Relaxed structures: P42/mnm FeF2(101) on P42/mnm MgF2(101)

1 cell of FeF2(101) on 1 of MgF2(101), with [010] along [010]; the film is strained by −0.7% and −3.5% in the plane and +2.2% along its normal. The learned potential PET-MAD placed the film on the substrate, for up to three pairs of terminations. DFT then relaxed up to 6 Å on each side of the interface, with the rest of the substrate held and the rest of the film rigid, and the same atoms of each slab alone.

The strained slab of P42/mnm FeF2(101) alone (36 F and 18 Fe atoms), relaxed in r2SCAN+rVV10:
54
Lattice="4.5863 0 0 0 5.495 0 0 0 38.4" pbc="T T F"
F 0.881 0.168 7.378
F 1.416 2.916 7.378
Fe 2.184 1.293 8.204
Fe 0.112 4.04 8.203
F 3.682 2.315 8.983
F 3.2 5.062 8.982
F 1.387 1.058 10.116
F 0.907 3.806 10.116
Fe 4.569 2.158 10.923
Fe 2.312 4.906 10.922
F 3.646 0.54 11.795
F 3.237 3.289 11.795
F 0.979 2.024 12.814
F 1.317 4.77 12.813
Fe 0.002 0.447 13.677
Fe 2.295 3.195 13.677
F 3.274 1.621 14.541
F 3.61 4.367 14.542
F 0.979 0.143 15.576
F 1.317 2.89 15.575
Fe 2.295 1.315 16.439
Fe 0.002 4.062 16.439
F 3.61 2.486 17.304
F 3.274 5.236 17.302
F 1.317 1.01 18.336
F 0.979 3.759 18.337
Fe 0.002 2.182 19.2
Fe 2.295 4.93 19.2
F 3.61 0.606 20.065
F 3.274 3.356 20.064
F 0.979 1.878 21.098
F 1.317 4.625 21.097
Fe 0.002 0.301 21.961
Fe 2.295 3.05 21.961
F 3.274 1.476 22.825
F 3.61 4.221 22.826
F 1.317 2.744 23.859
F 0.979 5.493 23.86
Fe 2.295 1.17 24.723
Fe 0.002 3.916 24.723
F 3.61 2.341 25.588
F 3.274 5.09 25.586
F 1.361 1.048 26.552
F 0.941 3.796 26.551
Fe 0.035 2.23 27.402
Fe 2.266 4.978 27.401
F 3.68 0.632 28.16
F 3.21 3.381 28.158
F 0.905 2.123 29.294
F 1.397 4.873 29.294
Fe 4.454 0.49 30.016
Fe 2.436 3.237 30.013
F 3.174 1.679 30.844
F 3.713 4.427 30.845
